Relaxed crystal structures

Ca3V10O25 (P1), relaxed in r2SCAN+U:
{"group": "P1", "cell": {"a": 6.153, "b": 9.06, "c": 17.662, "alpha": 85.18, "beta": 87.86, "gamma": 78.31}, "sites": [["Ca", "1a", 0, 0, 0], ["Ca", "1a", 0.0647, 0.0142, 0.6962], ["Ca", "1a", 0.2379, 1.0208, 0.4987], ["Ca", "1a", 0.6296, -0.0147, 0.3941], ["Ca", "1a", 0.7915, -0.001, 0.203], ["Ca", "1a", 0.5301, 0.0034, 0.8423], ["V", "1a", 0.0689, 0.3481, 0.9048], ["V", "1a", 0.0729, 0.6636, 0.1253], ["V", "1a", 0.213, 0.3395, 0.3649], ["V", "1a", 0.1996, 0.6598, 0.5897], ["V", "1a", 0.2542, 0.3439, 0.7102], ["V", "1a", 0.2697, 0.6677, 0.9248], ["V", "1a", 0.4, 0.3438, 0.1642], ["V", "1a", 0.4121, 0.6602, 0.3875], ["V", "1a", 0.4563, 0.342, 0.5067], ["V", "1a", 0.4646, 0.6686, 0.7286], ["V", "1a", 0.6025, 0.3434, 0.9649], ["V", "1a", 0.6095, 0.663, 0.1845], ["V", "1a", 0.6635, 0.3508, 0.3026], ["V", "1a", 0.6561, 0.6649, 0.5278], ["V", "1a", 0.7865, 0.3443, 0.7685], ["V", "1a", 0.8005, 0.6665, 0.9839], ["V", "1a", 0.8658, 0.3433, 0.1027], ["V", "1a", 0.8798, 0.6424, 0.3272], ["V", "1a", 0.9892, 0.3589, 0.5661], ["V", "1a", 1.0015, 0.6615, 0.7882], ["O", "1a", 0.0425, 0.1642, 0.5828], ["O", "1a", 0.0803, 0.4056, 0.7989], ["O", "1a", 0.1676, 0.1637, 0.9123], ["O", "1a", 0.112, 0.6474, 1.0195], ["O", "1a", 0.1297, 0.4006, 0.1315], ["O", "1a", 0.1495, 0.6024, 0.3584], ["O", "1a", 0.1129, 0.8469, 0.5839], ["O", "1a", 0.1506, 0.3577, 0.4747], ["O", "1a", 0.1708, 0.6145, 0.6971], ["O", "1a", 0.2569, 0.8537, 0.9163], ["O", "1a", 0.2746, 0.1508, 0.3764], ["O", "1a", 0.2928, 0.3874, 0.602], ["O", "1a", 0.3081, 0.6346, 0.8199], ["O", "1a", 0.3255, 0.1601, 0.7365], ["O", "1a", 0.3333, 0.4078, 0.9346], ["O", "1a", 0.3325, 0.8455, 0.3886], ["O", "1a", 0.3595, 0.3708, 0.2676], ["O", "1a", 0.3425, 0.6094, 0.1545], ["O", "1a", 0.3759, 0.6101, 0.4973], ["O", "1a", 0.4121, 0.8552, 0.7326], ["O", "1a", 0.4554, 0.1613, 0.1697], ["O", "1a", 0.4919, 0.3932, 0.3973], ["O", "1a", 0.5203, 0.4035, 0.737], ["O", "1a", 0.5024, 0.6449, 0.6256], ["O", "1a", 0.5604, 0.6091, 0.9576], ["O", "1a", 0.5377, 0.157, 0.5053], ["O", "1a", 0.5436, 0.8452, 0.1762], ["O", "1a", 0.5602, 0.3688, 0.068], ["O", "1a", 0.5762, 0.6103, 0.2934], ["O", "1a", 0.5972, 0.8532, 0.5157], ["O", "1a", 0.6515, 0.1583, 0.961], ["O", "1a", 0.6938, 0.3946, 0.1932], ["O", "1a", 0.7176, 0.6418, 0.4196], ["O", "1a", 0.7184, 0.3998, 0.5365], ["O", "1a", 0.7474, 0.1624, 0.3092], ["O", "1a", 0.7317, 0.6083, 0.7585], ["O", "1a", 0.7592, 0.3766, 0.8721], ["O", "1a", 0.7384, 0.8511, 0.9639], ["O", "1a", 0.7781, 0.6189, 0.0888], ["O", "1a", 0.8291, 0.8365, 0.3125], ["O", "1a", 0.8046, 0.1574, 0.7795], ["O", "1a", 0.8972, 0.3889, 0.9959], ["O", "1a", 0.9191, 0.6341, 0.2152], ["O", "1a", 0.8999, 0.8468, 0.7808], ["O", "1a", 0.9236, 0.4152, 0.3319], ["O", "1a", 0.9377, 0.1565, 0.1084], ["O", "1a", 0.9456, 0.5868, 0.5622], ["O", "1a", 0.9496, 0.3594, 0.6791], ["O", "1a", 0.9809, 0.6142, 0.8974], ["O", "1a", 1.0214, 0.8523, 0.1174]]}

TiV2O7 (Pa-3), relaxed in r2SCAN+U:
{"group": "Pa-3", "cell": {"a": 8.575}, "sites": [["Ti", "4a", 0, 0, 0], ["V", "8c", 0.3812, 0.3812, 0.3812], ["O", "4b", 0.5, 0.5, 0.5], ["O", "24d", 0.0643, 0.6935, 0.4015]]}

V3(P2O7)2 (P21/c), relaxed in r2SCAN+U:
{"group": "P2_1/c", "cell": {"a": 7.227, "b": 7.833, "c": 9.396, "beta": 110.87}, "sites": [["V", "2a", 0, 0, 0], ["V", "4e", 0.1887, 0.1289, 0.5278], ["P", "4e", 0.1203, 0.7119, 0.8049], ["P", "4e", 0.4021, 0.0522, 0.2949], ["O", "4e", -0.0025, 0.7144, 0.6334], ["O", "4e", 0.0382, 0.5807, 0.8915], ["O", "4e", 0.1476, 0.6187, 0.3809], ["O", "4e", 0.2696, 0.122, 0.1384], ["O", "4e", 0.3243, 0.6383, 0.8067], ["O", "4e", 0.3707, 0.1574, 0.4196], ["O", "4e", 0.3832, 0.5231, 0.1823]]}
